Relaxed structures: amorphous La53Nb33Ti14 oxide

A learned potential made each cell by melting and quenching, and DFT then relaxed it at 0 K.

A cell of the glass, with its volume free (La19Nb11O66Ti5), relaxed in r2SCAN+rVV10:
101
Lattice="11.5785 0 0 0 11.5785 0 0 0 11.5785" pbc="T T T"
Ti 2.367 5.438 0.17
O 11.54 9.093 0.444
O 6.542 0.502 0.63
Nb 5.918 2.226 0.62
La 2.486 8.883 0.591
La 7.86 9.16 0.585
Ti 5.306 7.004 0.811
La 8.071 4.917 0.938
La 2.411 1.455 0.984
O 0.651 5.546 1.042
O 3.458 6.716 1.285
O 3.795 10.933 1.283
O 2.596 3.946 1.453
O 0.342 11.567 1.469
O 0.178 2.513 1.639
O 9.04 7.104 1.568
O 5.774 8.631 1.637
O 4.582 2.06 2.022
O 6.872 3.245 2.085
Ti 11.447 9.927 2.2
O 6.028 6.097 2.281
O 9.324 1.348 2.483
La 4.442 4.41 2.701
O 1.346 9.195 2.773
O 7.682 10.439 2.812
O 9.493 4.861 2.949
La 5.336 11.379 2.899
Nb 11.092 1.305 2.992
La 0.638 4.452 3.023
O 10.016 8.874 3.273
Nb 9.615 6.74 3.37
O 1.534 1.275 3.802
O 10.97 11.029 3.772
O 11.392 6.595 3.883
O 2.618 5.359 4.02
La 6.216 7.929 3.97
La 8.438 2.813 4.168
Nb 8.94 10.47 4.183
O 10.845 2.678 4.261
O 5.099 9.749 4.485
O 6.48 1.364 4.657
O 8.274 6.769 4.655
O 4.069 0.801 5.026
O 4.197 3.609 5.021
La 0.865 8.474 5.056
O 9.024 0.509 5.222
O 7.999 9.45 5.322
Nb 2.283 0.624 5.395
O 5.208 6.224 5.448
Nb 3.428 5.568 5.698
Nb 5.486 2.487 5.797
O 2.182 10.403 5.795
O 6.891 3.723 5.903
O 2.515 7.124 6.091
La 5.528 10.825 6.488
O 10.976 9.891 6.586
O 11.436 7.268 6.812
La 7.35 6.009 6.913
O 1.878 1.235 7.118
O 9.258 4.601 7.068
O 2.744 4.63 7.191
O 5.072 1.602 7.356
O 6.162 8.649 7.445
La 9.736 0.363 7.48
Ti 10.482 8.493 7.682
O 7.515 11.057 7.679
O 8.705 7.841 7.757
La 1.535 6.35 8.426
O 3.036 8.17 8.434
Ti 7.693 9.378 8.411
La 1.837 10.407 8.445
O 4.372 10.327 8.494
O 9.887 2.417 8.83
O 5.056 3.921 8.794
O 5.441 6.529 8.768
O 9.472 10.035 8.765
La 2.976 2.767 8.936
Nb 9.524 4.299 8.871
Nb 4.79 8.339 8.922
O 10.949 5.52 9.08
O 0.119 8.642 9.146
O 7.751 5.072 9.157
O 11.38 11.448 9.512
O 6.709 9.45 9.946
Nb 5.868 4.986 9.967
O 2.306 4.657 10.085
Nb 10.571 9.981 10.471
O 2.519 10.6 10.527
O 1.401 1.99 10.554
O 9.379 8.423 10.658
La 4.84 11.038 10.706
O 1.671 7.016 10.824
O 4.513 8.365 10.804
O 4.449 1.824 10.939
O 6.787 3.461 11
O 9.724 4.18 11.005
La 10.8 1.864 11.052
La 10.901 6.675 11.182
O 6.762 6.609 11.308
O 4.681 5.099 11.461
O 9.482 11.003 11.543

A cell of the glass, with its volume free (La18Nb12O67Ti5), relaxed in r2SCAN+rVV10:
102
Lattice="11.5296 0 0 0 11.5296 0 0 0 11.5296" pbc="T T T"
O 7.342 9.352 0.328
O 5.463 6.594 0.559
O 8.032 6.842 0.571
O 1.867 0.918 0.849
O 7.977 0.76 0.914
Nb 1.573 5.426 1.119
O 1.92 7.428 1.218
O 5.018 1.169 1.274
O 9.538 4.93 1.318
O 10.505 1.546 1.433
O 11.122 8.883 1.491
O 0.756 3.958 1.866
La 8.785 8.816 1.934
La 7.158 5.114 1.963
La 4.105 7.804 2.041
Nb 8.924 1.267 2.475
O 5.36 3.574 2.487
O 2.279 9.618 2.494
O 2.871 5.52 2.695
O 9.59 10.826 2.654
Nb 0.878 8.477 2.768
La 1.117 1.764 2.876
O 8.285 3.073 2.959
O 0.402 6.457 3.044
Nb 4.496 1.582 3.061
O 5.324 6.135 3.353
O 3.076 0.423 3.469
O 3.23 2.991 3.488
La 10.35 4.489 3.473
O 8.479 6.085 3.791
O 4.989 9.377 3.771
O 10.498 1.959 3.913
Nb 4.477 4.595 3.968
O 8.129 0.701 4.19
O 2.532 7.716 4.206
O 7.775 8.916 4.203
Ti 1.807 6.117 4.343
O 5.574 1.314 4.466
O 0.403 9.255 4.461
O 0.808 3.619 4.833
La 2.732 10.185 4.881
La 9.52 10.558 4.993
Ti 8.31 7.218 5.155
O 3.044 5.088 5.337
O 9.965 7.922 5.254
Nb 6.025 9.198 5.303
La 7.471 2.549 5.417
O 5.67 4.249 5.371
O 0.698 0.645 5.529
O 9.642 3.729 5.733
O 6.282 7.43 5.739
Nb 10.955 2.108 5.792
O 0.579 6.319 5.777
Ti 1.85 3.869 6.404
O 4.611 9.764 6.406
Nb 0.079 8.123 6.474
O 9.716 0.997 6.615
O 2.979 2.602 6.588
O 7.443 9.999 6.64
O 8.441 6.444 6.854
O 1.62 9.116 6.998
O 10.518 9.679 6.997
O 6.614 1.284 7.212
O 0.257 3.039 7.281
La 10.23 4.98 7.621
La 6.21 5.857 7.616
La 0.481 11.324 7.872
O 7.533 3.904 7.982
O 1.834 4.995 8.034
O 4.112 6.842 8.017
O 11.012 7.299 8.048
Ti 7.018 11.25 7.959
La 4.407 1.647 8.107
O 2.734 0.002 8.391
La 9.079 8.773 8.759
La 3.73 9.24 8.792
O 5.465 10.969 8.841
O 4.598 4.485 9.235
Nb 3.106 5.732 9.152
O 6.885 7.515 9.352
O 8.122 11.007 9.386
Nb 7.704 3.23 9.73
O 10.849 10.124 9.698
O 9.242 2.275 9.789
O 9.209 5.018 9.776
O 0.566 1.087 9.884
O 6.289 1.994 9.944
O 2.445 7.333 9.888
O 3.657 1.685 10.335
Nb 2.173 0.531 10.637
O 2.272 10.177 10.605
O 9.859 7.789 10.699
La 0.612 8.426 10.819
La 9.99 0.457 10.947
O 4.977 9.028 10.949
Ti 6.401 7.841 11.087
La 6.128 11.281 11.227
O 7.023 4.154 11.257
O 2.744 4.887 11.263
Nb 9.627 5.978 11.31
La 4.761 3.396 11.482
O 0.075 5.98 11.491

A cell of the glass, with its volume free (La19Nb11O66Ti5), relaxed in r2SCAN+rVV10:
101
Lattice="11.4323 0 0 0 11.4323 0 0 0 11.4323" pbc="T T T"
O 6.427 2.069 0.106
O 2.586 3.593 0.148
O 0.168 4.643 0.055
O 9.385 6.604 0.231
O 2.579 6.452 0.348
O 6.654 6.903 0.296
O 11.349 9.286 0.37
O 3.578 0.855 0.571
La 4.54 8.151 0.666
Ti 8.061 7.885 0.857
La 9.649 10.646 0.975
O 9.338 2.084 1.228
Nb 1.642 5.1 1.175
La 1.746 10.629 1.234
La 5.844 0.152 1.332
O 1.015 1.676 1.498
La 9.627 4.671 1.534
Nb 2.914 2.237 1.816
O 4.549 3.229 1.87
O 6.834 9.252 1.879
O 0.37 6.105 2.258
O 9.144 8.518 2.336
O 1.767 8.605 2.452
O 3.978 9.974 2.542
O 2.171 4.068 2.724
O 11.259 10.684 2.772
O 4.291 7.331 3.001
O 8.452 11.316 3.068
O 6.309 1.603 3.293
O 3.261 1.385 3.393
La 10.79 1.431 3.367
O 8.349 5.264 3.482
Ti 7.746 9.294 3.51
O 10.64 3.869 3.551
La 11.161 8.32 3.575
Nb 3.138 8.724 3.72
O 7.013 7.735 4.207
O 5.22 5.127 4.341
Nb 7.501 0.903 4.465
Ti 5.388 6.832 4.529
La 4.632 2.931 4.593
La 1.089 5.097 4.612
O 6.672 10.471 4.595
O 8.523 2.589 4.664
Nb 9.224 4.41 4.837
O 1.706 7.517 4.775
O 9.295 9.135 4.896
O 0.951 1.335 4.971
O 2.629 10.174 5.137
O 10.297 6.198 5.291
O 4.261 8.193 5.37
O 9.285 0.466 5.707
O 2.719 3.929 5.742
O 6.294 1.313 5.993
O 10.856 3.746 6.122
La 4.966 10.416 6.144
Nb 1.826 0.297 6.16
O 3.527 1.004 6.4
O 6.032 6.598 6.43
La 8.268 7.361 6.36
O 0.117 10.053 6.432
Ti 9.665 10.29 6.382
O 8.607 4.789 6.679
La 2.099 8.127 7.006
O 0.957 5.968 7.145
O 8.102 9.594 7.104
O 4.963 3.461 7.15
Ti 3.275 4.311 7.404
Nb 10.698 5.291 7.398
La 9.748 2.078 7.562
O 3.538 6.164 7.585
O 0.627 1.026 7.652
O 2.256 10.479 7.868
Nb 5.765 1.875 7.959
Nb 5.258 6.974 8.111
O 4.434 8.675 8.204
O 5.644 11.344 8.171
O 9.751 6.707 8.281
O 9.932 10.953 8.34
O 7.019 7.674 8.62
O 7.425 2.237 8.691
O 2.349 3.613 8.706
Nb 0.384 10.658 8.66
O 10.708 4.061 8.78
O 0.517 8.771 8.884
La 7.398 10.05 9.316
O 4.616 1.978 9.401
O 5.522 5.618 9.445
La 7.999 5.879 9.79
La 3.73 10.976 9.752
O 9.885 1.872 9.932
O 1.014 0.075 10.211
La 0.835 2.656 10.185
La 0.222 7.481 10.786
O 5.52 10.075 10.912
O 8.585 8.961 10.986
O 7.976 0.165 11.098
Nb 8.355 2.095 11.06
La 4.966 3.733 11.067
O 8.1 4.029 11.131
O 2.852 9.297 11.085

A cell of the glass, with its volume free (La18Nb12O67Ti5), relaxed in r2SCAN+rVV10:
102
Lattice="11.4925 0 0 0 11.4925 0 0 0 11.4925" pbc="T T T"
O 9.26 0.203 0.174
Nb 6.881 6.772 0.582
O 1.51 4.545 0.82
O 4.573 10.541 0.855
O 5.404 5.699 1.017
La 2.392 2.417 1.08
O 4.948 1.797 1.209
O 7.318 8.442 1.176
O 0.303 1.028 1.309
O 8.259 2.458 1.567
O 7.945 5.626 1.628
O 10.844 9.418 1.629
Nb 0.594 8.072 1.746
O 2.09 9.423 1.832
La 6.324 3.683 1.916
O 11.255 6.331 1.862
La 8.519 10.119 2.04
O 2.413 6.701 2.079
Nb 4.971 0.046 2.287
O 6.782 0.161 2.325
O 3.68 4.147 2.504
Nb 1.254 5.175 2.635
O 3.015 0.827 2.887
O 1.032 3.395 3.111
La 0.747 10.916 3.105
O 4.945 9.772 3.379
O 9.07 8.244 3.549
La 9.191 5.955 3.628
La 3.286 8.138 3.734
O 0.769 8.211 3.723
O 4.982 6.317 4.069
O 5.795 3.58 4.223
O 11.434 5.672 4.215
Nb 4.112 4.491 4.277
O 10.216 10.647 4.353
O 5.082 0.508 4.496
O 2.34 5.393 4.514
O 7.571 10.032 4.509
O 2.6 10.482 4.763
Nb 2.876 0.94 4.899
O 0.999 1.214 5.047
O 3.366 2.849 5.147
Ti 9.36 9.212 5.091
Nb 5.872 10.241 5.065
O 9.429 4.03 5.211
O 7.59 6.541 5.307
Ti 0.465 7.05 5.447
La 0.537 3.709 5.538
O 5.122 8.504 5.748
Nb 5.878 6.659 5.838
O 10.315 7.778 5.908
O 2.169 7.706 5.973
La 5.804 2.026 6.267
O 4.653 5.219 6.332
La 10.314 0.554 6.378
O 3.442 0.669 6.694
Ti 8.797 3.484 6.801
O 6.944 3.887 6.849
O 0.382 5.845 6.821
O 8.921 9.931 6.796
O 6.051 11.024 6.779
O 8.188 1.582 6.867
O 0.389 10.347 6.954
La 2.842 9.744 7.057
O 10.607 2.758 7.25
La 2.666 5.86 7.586
O 1.791 3.678 7.676
O 6.439 6.888 7.693
O 8.922 4.718 8.218
La 8.962 7.221 8.191
La 7.728 11.034 8.548
La 2.629 1.802 8.656
O 5.15 2.288 8.7
O 1.532 8.414 8.746
O 4.366 9.165 8.842
Nb 0.144 10.181 8.808
O 10.326 0.091 8.859
La 6.369 4.578 8.947
O 2.008 10.971 8.872
La 11.131 4.061 9.244
O 4.499 6.185 9.22
O 10.545 8.692 9.222
O 7.24 8.899 9.164
Nb 5.598 7.9 9.368
O 1.537 5.771 9.638
O 10.46 6.255 9.754
Ti 0.486 7.277 9.822
O 7.249 6.478 10.243
O 0.88 2.07 10.337
O 6.793 0.745 10.505
O 3.653 0.772 10.603
Nb 5.195 1.872 10.635
O 9.778 2.449 10.581
O 3.985 3.482 10.827
O 0.455 10.687 10.781
La 2.934 9.844 10.901
O 6.784 3.217 10.96
Nb 11.047 0.845 11.113
O 5.063 7.922 11.157
Ti 8.24 1.89 11.43
La 3.316 5.812 11.409
O 1.3 7.833 11.385

A cell of the glass, with its volume free (La18Nb12O65Ti4), relaxed in r2SCAN+rVV10:
99
Lattice="11.2888 0 0 0 11.2888 0 0 0 11.2888" pbc="T T T"
O 9.897 0.88 0.03
Ti 6.375 0.181 0.135
O 7.173 7.199 0.131
O 5.034 4.826 0.213
Nb 0.439 1.941 0.33
O 10.599 3.605 0.253
O 1.874 0.478 0.382
O 6.55 1.924 0.551
La 3.962 2.46 0.894
O 1.757 3.204 0.876
O 9.994 6.393 0.855
O 1.487 6.663 0.909
O 4.582 7.759 0.958
O 7.218 10.229 1.191
O 4.811 0.068 1.31
O 0.659 9.434 1.414
O 8.12 3.875 1.513
La 9.559 10.314 1.536
Nb 9.722 4.746 1.749
O 0.024 1.125 2.021
Nb 1.457 11.052 2.263
La 6.404 8.325 2.351
La 1.806 5.155 2.729
O 2.72 1.188 2.779
O 3.045 9.946 2.776
La 7.608 1.944 2.893
O 10.954 3.944 2.912
O 8.754 8.425 2.913
O 8.843 0.183 3.378
O 5.315 1.846 3.376
O 9.051 5.645 3.414
Nb 4.343 0.112 3.488
O 3.493 3.652 3.614
O 0.192 6.937 3.724
O 3.131 6.597 4.009
O 5.702 10.143 3.971
O 0.734 10.934 4.016
Nb 9.719 7.426 4.168
O 5.959 7.532 4.5
La 1.64 8.713 4.643
La 1.658 1.937 4.95
Nb 4.769 3.277 4.982
O 3.628 0.417 5.131
O 8.227 2.4 5.065
O 1.193 4.411 5.13
Ti 4.401 6.768 5.235
O 10.46 8.922 5.222
La 9.918 4.102 5.263
O 5.564 4.922 5.368
La 9.533 0.071 5.516
O 3.749 8.509 5.607
O 10.86 1.964 5.719
Ti 5.871 9.195 5.73
O 9.09 6.766 5.846
O 5.857 1.965 5.948
O 7.545 9.537 6.214
O 3.531 3.139 6.357
Nb 1.541 5.399 6.676
O 1.338 7.322 6.681
O 3.481 5.971 6.799
Ti 7.447 2.436 6.921
O 5.65 7.713 7.033
O 8.374 4.038 7.09
O 10.937 5.44 7.14
O 1.217 9.831 7.104
La 7.243 6.088 7.195
O 5.12 10.242 7.151
O 1.912 1.238 7.28
O 8.262 0.89 7.528
La 10.573 8.064 7.511
La 4.386 1.066 7.874
La 3.381 8.311 7.984
O 1.721 4.401 8.247
O 6.186 2.883 8.303
Nb 1.198 11.25 8.326
O 10.454 10.802 8.388
La 6.823 9.625 8.638
La 4.051 4.327 8.678
O 8.432 7.775 8.761
O 2.827 10.749 9.077
La 10.803 4.305 9.217
O 6.061 5.712 9.241
O 9.034 2.643 9.345
Nb 9.434 0.85 9.436
O 0.298 1.58 9.613
O 10.976 6.817 9.716
O 5.048 8.443 9.73
O 3.451 6.386 9.765
O 3.903 2.436 9.906
O 8.776 5.313 9.95
O 5.348 11.086 9.982
O 1.642 8.677 10.11
O 7.935 11.191 10.082
La 7.088 3.757 10.402
Nb 8.816 7.101 10.545
Nb 5.005 6.624 10.74
O 9.857 8.69 11.063
Nb 0.475 7.815 11.234
La 3.582 9.81 11.214

A cell of the glass, with its volume free (La19Nb11O66Ti5), relaxed in r2SCAN+rVV10:
101
Lattice="11.5217 0 0 0 11.5217 0 0 0 11.5217" pbc="T T T"
O 9.618 6.018 0.032
Nb 4.556 8.858 0.013
O 6.059 1.817 0.11
Nb 6.659 11.421 0.128
O 11.43 1.674 0.17
Nb 1.903 6.533 0.228
O 0.929 4.807 0.345
O 6.647 9.468 0.371
O 8.401 0.321 0.648
O 3.185 2.59 0.61
Nb 4.879 3.846 0.697
La 7.56 6.981 0.693
O 3.752 5.305 0.965
O 6.59 4.423 1.272
La 10.65 11.091 1.287
O 1.681 10.714 1.469
La 3.769 0.49 1.774
O 9.586 2.896 1.89
La 1.177 2.912 1.995
O 2.048 7.362 1.976
O 8.878 8.809 2.013
O 4.105 9.175 1.953
O 6.049 0.02 2.093
La 7.26 2.121 2.324
O 4.948 2.657 2.495
Ti 1.899 9.281 2.499
O 0.005 9.193 2.833
O 6.739 7.094 2.86
O 11.429 1.075 3.019
O 2.678 4.484 3.144
La 4.224 6.77 3.086
La 6.785 9.565 3.195
Ti 9.926 8.371 3.382
O 8.897 0.748 3.604
O 2.649 1.781 3.559
Nb 9.958 2.411 3.763
O 11.413 3.657 3.805
Nb 3.933 3.424 4.01
O 9.751 6.682 4.009
O 2.298 10.031 4.12
O 8.345 3.335 4.219
O 5.258 4.77 4.202
La 7.576 5.517 4.413
O 5.213 8.502 4.633
O 2.661 6.983 4.692
O 9.024 9.277 4.699
La 1.111 0.465 4.906
La 0.997 5.426 4.919
O 6.52 11.194 4.997
O 4.667 2.045 5.498
O 2.893 3.916 5.602
O 10.516 1.744 5.664
La 8.847 11.393 5.918
O 0.287 7.312 6.041
La 2.101 8.61 6.127
Ti 5.617 0.545 6.275
O 11.398 10.345 6.294
Ti 5.35 8.789 6.379
O 8.288 5.881 6.597
La 9.719 7.742 6.643
O 0.226 4.154 6.804
O 1.807 1.667 6.912
O 7.041 8.587 6.914
O 4.638 10.505 6.864
Nb 3.344 2.658 6.98
O 7.089 0.982 7.171
O 4.204 7.633 7.175
Nb 10.803 2.767 7.427
O 9.116 3.38 7.611
O 9.288 9.997 7.835
O 6.304 4.447 7.943
O 4.523 1.438 8.006
O 10.921 0.785 8.2
O 3.34 4.047 8.173
O 1.643 10.036 8.191
Nb 11.256 10.281 8.253
Nb 7.971 5.167 8.376
O 11.061 8.383 8.711
O 9.864 6.023 8.836
La 4.748 6.226 9.03
La 7.344 9.26 9.127
La 3.587 10.95 9.068
La 6.468 2.339 9.205
O 7.179 6.644 9.284
O 11.427 2.971 9.372
O 4.992 8.987 9.556
O 2.03 1.141 9.832
O 6.754 11.464 9.759
O 8.121 3.903 9.91
Ti 0.266 1.085 9.98
O 2.644 5.953 10.1
La 2.267 3.589 10.159
Nb 10.321 7.267 10.194
O 11.222 10.847 10.254
O 4.877 3.957 10.352
O 8.995 8.449 10.622
O 2.837 8.32 11.176
La 9.988 3.786 11.254
O 0.349 7.471 11.275
O 4.49 10.929 11.319
O 5.338 7.144 11.51
